Relaxed structures from a DFT study of Tl on Si's site in Si (Fd-3m)

They can include metastable forms, forms that only their symmetry keeps from distorting, and reference structures, such as a clean host or a free molecule. Many lattices were held, and may come from another functional. Learned potentials proposed many of the starting structures, and made any amorphous part.

A supercell with the defect (215 Si and 1 Tl atoms, charge -1), relaxed in r2SCAN:
216
Lattice="16.3327 0 0 0 0 16.3327 0 -16.3327 0" pbc="T T T"
Si 0.68 -15.653 0.68
Si 6.125 -15.653 0.681
Si 11.56 -15.654 0.689
Si 3.403 -12.93 0.681
Si 8.856 -12.928 0.69
Si 14.29 -12.93 0.681
Si 0.679 -10.208 0.681
Si 6.125 -10.207 0.683
Si 11.57 -10.207 0.68
Si 3.405 -7.477 0.69
Si 8.847 -7.486 0.681
Si 14.29 -7.487 0.68
Si 0.678 -4.773 0.689
Si 6.125 -4.763 0.68
Si 11.569 -4.764 0.68
Si 3.403 -2.043 0.681
Si 8.846 -2.043 0.68
Si 14.291 -2.042 0.681
Si 4.764 -14.291 2.042
Si 10.208 -14.291 2.042
Si 15.652 -14.291 2.041
Si 2.042 -11.569 2.042
Si 7.486 -11.568 2.043
Si 12.93 -11.567 2.04
Si 4.765 -8.847 2.043
Si 10.208 -8.847 2.042
Si 15.651 -8.846 2.04
Si 2.041 -6.125 2.041
Si 7.486 -6.125 2.042
Si 12.93 -6.125 2.041
Si 4.765 -3.403 2.04
Si 10.208 -3.402 2.041
Si 15.651 -3.402 2.042
Si 2.042 -0.681 2.041
Si 7.486 -0.682 2.04
Si 12.93 -0.682 2.042
Si 3.403 -15.653 3.404
Si 8.855 -15.654 3.394
Si 14.29 -15.653 3.403
Si 0.679 -12.93 3.404
Si 6.125 -12.93 3.404
Si 11.56 -12.928 3.394
Si 3.402 -10.208 3.404
Si 8.845 -10.207 3.404
Si 14.29 -10.207 3.402
Si 0.678 -7.478 3.394
Si 6.125 -7.487 3.404
Si 11.569 -7.486 3.403
Si 3.404 -4.773 3.394
Si 8.847 -4.764 3.403
Si 14.29 -4.763 3.404
Si 0.68 -2.043 3.403
Si 6.125 -2.043 3.402
Si 11.57 -2.043 3.404
Si 7.504 -14.293 4.746
Si 12.912 -14.29 4.745
Si 2.04 -8.829 4.746
Si 2.042 -3.421 4.745
Si 2.041 -14.291 4.765
Si 4.759 -11.574 4.769
Si 10.206 -11.568 4.764
Si 15.65 -11.566 4.763
Si 7.483 -8.849 4.766
Si 12.93 -8.847 4.764
Si 4.765 -6.127 4.764
Si 10.208 -6.125 4.764
Si 15.651 -6.124 4.763
Si 7.486 -3.403 4.764
Si 12.932 -3.401 4.765
Si 4.766 -0.683 4.763
Si 10.209 -0.682 4.763
Si 15.657 -0.676 4.768
Si 11.568 -15.653 6.125
Si 0.684 -15.649 6.133
Si 6.15 -15.648 6.099
Si 3.398 -12.935 6.134
Si 8.846 -12.93 6.125
Si 14.263 -12.935 6.098
Si 0.684 -10.183 6.099
Si 6.121 -10.211 6.128
Si 11.567 -10.207 6.124
Si 3.402 -7.487 6.125
Si 8.845 -7.487 6.124
Si 14.29 -7.485 6.124
Si 0.679 -4.764 6.125
Si 6.125 -4.766 6.124
Si 11.57 -4.763 6.124
Si 3.398 -2.07 6.098
Si 8.848 -2.043 6.124
Si 14.293 -2.039 6.127
Si 4.793 -14.309 7.457
Si 10.208 -14.291 7.486
Si 15.622 -14.272 7.455
Si 7.481 -11.574 7.491
Si 12.928 -11.566 7.483
Si 2.024 -11.54 7.457
Si 4.759 -8.852 7.491
Si 10.206 -8.847 7.484
Si 15.65 -8.845 7.483
Si 2.042 -6.125 7.486
Si 7.486 -6.126 7.484
Si 12.93 -6.124 7.484
Si 4.766 -3.405 7.483
Si 10.209 -3.403 7.484
Si 15.657 -3.398 7.49
Si 2.06 -0.711 7.455
Si 7.487 -0.683 7.483
Si 12.935 -0.676 7.49
Si 3.5 -15.751 8.75
Si 8.846 -15.653 8.847
Si 14.299 -15.648 8.85
Si 11.569 -12.93 8.847
Si 0.583 -12.834 8.751
Si 8.846 -10.208 8.847
Si 0.679 -7.487 8.847
Si 6.125 -7.487 8.847
Si 11.56 -7.478 8.845
Si 3.403 -4.764 8.847
Si 8.856 -4.774 8.845
Si 14.29 -4.764 8.846
Si 0.685 -2.034 8.85
Si 11.569 -2.043 8.846
Si 6.115 -12.935 8.851
Si 3.398 -10.217 8.851
Si 14.263 -10.181 8.851
Si 6.152 -2.07 8.851
Tl 2.042 -14.294 10.212
Si 7.485 -14.291 10.208
Si 12.932 -14.29 10.207
Si 10.208 -11.569 10.208
Si 4.793 -11.54 10.226
Si 15.622 -11.538 10.189
Si 2.041 -8.848 10.208
Si 7.504 -8.829 10.209
Si 12.912 -8.828 10.207
Si 4.764 -6.125 10.208
Si 10.208 -6.125 10.208
Si 15.652 -6.124 10.208
Si 2.042 -3.401 10.207
Si 7.505 -3.421 10.207
Si 12.912 -3.421 10.209
Si 4.795 -0.712 10.189
Si 10.208 -0.68 10.208
Si 15.622 -0.711 10.224
Si 11.57 -15.653 11.569
Si 6.116 -15.649 11.566
Si 8.846 -12.93 11.57
Si 14.299 -12.933 11.565
Si 0.684 -10.217 11.566
Si 6.15 -10.182 11.565
Si 11.568 -10.208 11.57
Si 3.403 -7.487 11.57
Si 8.855 -7.478 11.571
Si 14.29 -7.486 11.57
Si 0.68 -4.763 11.569
Si 6.125 -4.764 11.57
Si 11.56 -4.773 11.571
Si 14.265 -2.068 11.564
Si 3.4 -2.033 11.565
Si 8.847 -2.042 11.57
Si 0.579 -15.753 11.67
Si 3.501 -12.832 11.669
Si 10.208 -14.291 12.93
Si 7.487 -11.566 12.932
Si 12.935 -11.573 12.925
Si 15.657 -8.851 12.925
Si 4.766 -8.845 12.932
Si 10.209 -8.846 12.931
Si 2.042 -6.124 12.93
Si 7.486 -6.124 12.931
Si 12.93 -6.125 12.931
Si 4.76 -3.398 12.925
Si 10.208 -3.402 12.931
Si 15.651 -3.403 12.931
Si 7.482 -0.676 12.925
Si 12.93 -0.682 12.931
Si 4.795 -14.272 12.961
Si 15.622 -14.307 12.96
Si 2.06 -11.538 12.961
Si 2.025 -0.711 12.96
Si 8.847 -15.653 14.292
Si 3.4 -15.648 14.283
Si 14.265 -15.648 14.318
Si 0.685 -12.933 14.283
Si 6.152 -12.935 14.32
Si 11.569 -12.93 14.292
Si 3.398 -10.181 14.319
Si 8.848 -10.207 14.292
Si 14.293 -10.21 14.289
Si 0.68 -7.486 14.292
Si 6.125 -7.485 14.292
Si 11.57 -7.487 14.292
Si 3.403 -4.764 14.292
Si 8.846 -4.763 14.292
Si 14.291 -4.764 14.292
Si 0.685 -2.068 14.318
Si 6.122 -2.039 14.289
Si 11.568 -2.042 14.292
Si 15.657 -11.573 15.648
Si 4.76 -0.676 15.648
Si 2.042 -14.29 15.651
Si 7.505 -14.291 15.671
Si 12.912 -14.292 15.67
Si 4.766 -11.566 15.654
Si 10.209 -11.567 15.652
Si 2.042 -8.828 15.671
Si 7.486 -8.847 15.652
Si 12.932 -8.848 15.65
Si 4.765 -6.124 15.652
Si 10.208 -6.125 15.652
Si 15.651 -6.125 15.652
Si 2.041 -3.421 15.67
Si 7.484 -3.401 15.65
Si 12.931 -3.402 15.651
Si 10.208 -0.682 15.652
Si 15.651 -0.682 15.652
